Relaxed structures: I4/mcm TlSe(211) on C2/m Ga2O3(100)

1 cell of TlSe(211) on 4 of Ga2O3(100), with [1-1-1] along [011]; the film is strained by +1.6% and −2.2% in the plane and +0.5% along its normal. The learned potential PET-MAD placed the film on the substrate, for up to three pairs of terminations. DFT then relaxed up to 6 Å on each side of the interface, with the rest of the substrate held and the rest of the film rigid, and the same atoms of each slab alone.

The interface (64 Ga, 96 O, 28 Se and 28 Tl atoms), relaxed in r2SCAN+rVV10:
216
Lattice="3.0397 5.807 0 -9.119 5.807 0 0 0 60.48" pbc="T T F"
O -1.522 1.219 7.699
O -4.56 4.522 7.717
O -1.52 4.522 7.717
O 1.52 4.522 7.717
O -7.601 7.026 7.699
O -4.562 7.026 7.699
O -1.522 7.026 7.699
O -4.56 10.329 7.717
Ga -6.081 5.777 7.976
Ga -3.042 5.777 7.976
Ga -0.002 5.777 7.976
Ga -6.081 11.584 7.976
Ga -1.52 2.866 8.576
Ga -7.6 8.673 8.576
Ga -4.56 8.673 8.576
Ga -1.52 8.673 8.576
O -3.04 2.854 9.638
O -0.001 2.854 9.638
O -6.08 8.661 9.638
O -3.04 8.661 9.638
O -6.079 5.8 9.867
O -3.04 5.8 9.867
O 0 5.8 9.867
O -6.079 11.607 9.867
Ga -7.599 5.769 10.881
Ga -4.559 5.769 10.881
Ga -1.52 5.769 10.881
Ga 1.52 5.769 10.881
Ga -3.042 2.958 11.587
Ga -0.002 2.958 11.587
Ga -6.081 8.765 11.587
Ga -3.042 8.765 11.587
O -4.561 4.153 11.722
O -1.522 4.153 11.722
O 1.518 4.153 11.722
O -4.561 9.96 11.722
O -1.521 1.573 11.792
O -7.6 7.38 11.792
O -4.561 7.38 11.792
O -1.521 7.38 11.792
O -3.04 2.749 13.611
O 0 2.749 13.611
O -6.079 8.556 13.611
O -3.04 8.556 13.611
O 0 0.141 13.699
O -6.079 5.948 13.699
O -3.04 5.948 13.699
O 0 5.948 13.699
Ga -1.52 1.353 13.779
Ga -7.599 7.16 13.779
Ga -4.559 7.16 13.779
Ga -1.52 7.16 13.779
Ga -6.079 4.341 14.586
Ga -3.04 4.341 14.586
Ga 0 4.341 14.586
Ga -6.079 10.148 14.586
O -4.559 4.299 15.625
O -1.52 4.299 15.625
O 1.52 4.299 15.625
O -4.559 10.106 15.625
O -1.52 1.485 15.709
O -7.599 7.292 15.709
O -4.559 7.292 15.709
O -1.52 7.292 15.709
Ga 0 1.442 16.748
Ga -6.079 7.249 16.748
Ga -3.04 7.249 16.748
Ga 0 7.249 16.748
Ga -4.559 4.431 17.555
Ga -1.52 4.431 17.555
Ga 1.52 4.431 17.555
O -6.079 5.643 17.635
O -3.04 5.643 17.635
O 0 5.643 17.635
Ga -4.559 10.237 17.555
O -6.079 11.45 17.635
O -3.04 3.035 17.723
O 0 3.035 17.723
O -6.079 8.842 17.723
O -3.04 8.842 17.723
O -1.52 1.599 19.64
O -4.559 4.206 19.552
O -1.52 4.206 19.552
O 1.52 4.206 19.552
O -7.599 7.405 19.64
O -4.559 7.405 19.64
O -1.52 7.405 19.64
O -4.559 10.013 19.552
Ga -3.04 2.811 19.72
Ga 0 2.811 19.72
Ga -6.079 8.618 19.72
Ga -3.04 8.618 19.72
Ga -7.599 5.799 20.528
Ga -4.559 5.799 20.528
Ga -1.52 5.799 20.528
Ga 1.52 5.799 20.528
O -6.079 5.756 21.566
O -3.04 5.756 21.566
O 0 5.756 21.566
O -6.079 11.563 21.566
O -3.04 2.942 21.65
O 0 2.942 21.65
O -6.079 8.749 21.65
O -3.04 8.749 21.65
Ga -1.52 2.9 22.689
Ga -7.599 8.707 22.689
Ga -4.559 8.707 22.689
Ga -1.52 8.707 22.689
Ga 0 0.081 23.497
Ga -6.079 5.888 23.497
Ga -3.04 5.888 23.497
Ga 0 5.888 23.497
O -1.52 1.293 23.577
O -7.599 7.1 23.577
O -4.559 7.1 23.577
O -1.52 7.1 23.577
O -4.559 4.492 23.665
O -1.52 4.492 23.665
O 1.52 4.492 23.665
O -4.559 10.299 23.665
O -3.033 3.081 25.539
O 0.008 5.65 25.478
O -6.093 5.677 25.496
O -3.041 5.66 25.474
O -3.044 8.901 25.541
O -6.071 11.477 25.504
O 0.012 3.057 25.576
O -6.089 8.878 25.579
Ga -4.558 4.283 25.659
Ga -1.508 4.263 25.668
Ga 1.519 4.271 25.677
Ga -4.569 10.089 25.673
Ga -3.053 7.281 26.363
Ga 0.016 7.271 26.371
Ga 0.034 1.459 26.472
Ga -6.116 7.27 26.455
O -1.528 1.427 27.42
O -1.521 7.228 27.361
O -4.556 7.256 27.407
O -7.593 7.257 27.547
O -4.548 4.394 27.589
O -1.508 4.384 27.608
O 1.51 4.353 27.628
O -4.566 10.192 27.62
Ga -6.066 4.382 28.644
Ga -3.033 4.378 28.642
Ga -0.004 4.349 28.687
Ga -6.087 10.17 28.666
Ga -1.519 7.298 29.233
Ga -1.539 1.457 29.313
Ga -4.522 7.26 29.287
O -0.078 0.176 29.547
O -3.054 2.72 29.476
O -6.007 6.011 29.529
Ga -7.635 7.216 29.528
O -3.021 8.518 29.453
O -0.046 2.729 29.599
O -3.013 6.003 29.564
O -0.031 6.007 29.564
O -6.012 8.577 29.666
Se -7.477 6.709 32.105
Tl -1.325 5.872 32.16
Tl -5.817 8.865 32.23
Se -2.564 2.768 32.589
Se -3.38 8.492 32.788
Se 1.506 4.753 33.117
Tl -0.027 2.526 33.404
Tl -4.571 5.356 33.354
Tl -7.598 4.931 35.135
Tl -3.051 2.115 35.155
Se -1.572 5.715 35.375
Se -5.705 7.654 35.732
Se -0.512 1.834 35.984
Se -4.675 3.83 36.447
Tl 1.407 4.522 36.654
Tl -3.189 7.439 36.659
Tl -1.735 4.07 38.272
Tl -6.288 6.962 38.268
Se -4.845 10.622 38.5
Se 0.208 6.751 38.955
Se -3.769 6.731 39.209
Se 1.285 2.857 39.665
Tl -0.311 0.71 39.896
Tl -4.866 3.608 39.887
Tl -0.397 6.041 41.488
Tl -4.962 8.956 41.493
Se -1.993 3.894 41.72
Se -6.059 5.83 42.175
Se 2.123 5.81 42.43
Se -1.942 7.744 42.885
Tl 1.026 2.687 43.108
Tl -3.538 5.596 43.116
Tl -2.11 2.228 44.713
Tl -6.663 5.12 44.708
Se -5.22 8.78 44.94
Se -0.167 4.909 45.396
Se -4.144 4.889 45.65
Se -8.209 6.823 46.105
Tl 2.353 4.675 46.337
Tl -2.201 7.573 46.328
Tl -0.772 4.199 47.928
Tl -5.337 7.114 47.933
Se -2.319 2.014 48.14
Se -3.399 9.817 48.65
Se 1.751 3.944 48.847
Se -2.329 5.915 49.306
Tl -3.912 3.739 49.442
Tl -8.473 6.568 49.547
Tl 0.597 6.324 51.113
Tl -3.851 9.144 51.262
Se -5.463 6.979 51.383
Se -4.347 2.993 52.012
Se -0.606 3.094 52.029
Tl -7.206 8.857 52.112
Se -5.474 10.822 52.51
Tl -2.662 5.54 52.678

The strained slab of I4/mcm TlSe(211) alone (28 Se and 28 Tl atoms), relaxed in r2SCAN+rVV10:
56
Lattice="3.0397 5.807 0 -9.119 5.807 0 0 0 34.56" pbc="T T F"
Tl -1.291 6.069 6.955
Se -7.525 6.595 7.073
Tl -5.811 8.568 7.497
Se -2.589 2.821 7.561
Se -3.29 8.524 7.59
Se 1.553 4.645 8.18
Tl -0.046 2.459 8.325
Tl -4.538 5.277 8.455
Tl -3.039 2.099 10.129
Tl -7.607 5.055 10.053
Se -1.569 5.713 10.257
Se -5.671 7.679 10.714
Se -0.516 1.808 10.94
Se -4.638 3.812 11.442
Tl 1.409 4.504 11.588
Tl -3.15 7.419 11.625
Tl -6.253 6.961 13.246
Tl -1.7 4.069 13.251
Se -4.81 10.621 13.478
Se 0.243 6.75 13.934
Se -3.734 6.729 14.188
Se 1.32 2.856 14.643
Tl -0.276 0.709 14.875
Tl -4.831 3.607 14.866
Tl -0.362 6.04 16.466
Tl -4.928 8.955 16.471
Se -1.958 3.893 16.699
Se -6.024 5.829 17.154
Se 2.158 5.808 17.408
Se -1.907 7.742 17.864
Tl 1.061 2.686 18.086
Tl -3.503 5.595 18.095
Tl -2.075 2.227 19.691
Tl -6.628 5.119 19.686
Se -5.185 8.779 19.919
Se -0.132 4.908 20.374
Se -4.109 4.887 20.628
Se -8.174 6.821 21.084
Tl 2.388 4.674 21.315
Tl -2.166 7.572 21.306
Tl -0.737 4.198 22.907
Tl -5.302 7.113 22.912
Se -2.284 2.013 23.119
Se -3.364 9.816 23.629
Se 1.786 3.943 23.825
Se -2.294 5.913 24.285
Tl -3.877 3.737 24.42
Tl -8.438 6.567 24.525
Tl 0.632 6.323 26.092
Tl -3.816 9.143 26.24
Se -5.428 6.977 26.361
Se -4.312 2.992 26.991
Se -0.571 3.092 27.007
Tl -7.171 8.856 27.091
Se -5.439 10.82 27.489
Tl -2.627 5.539 27.657
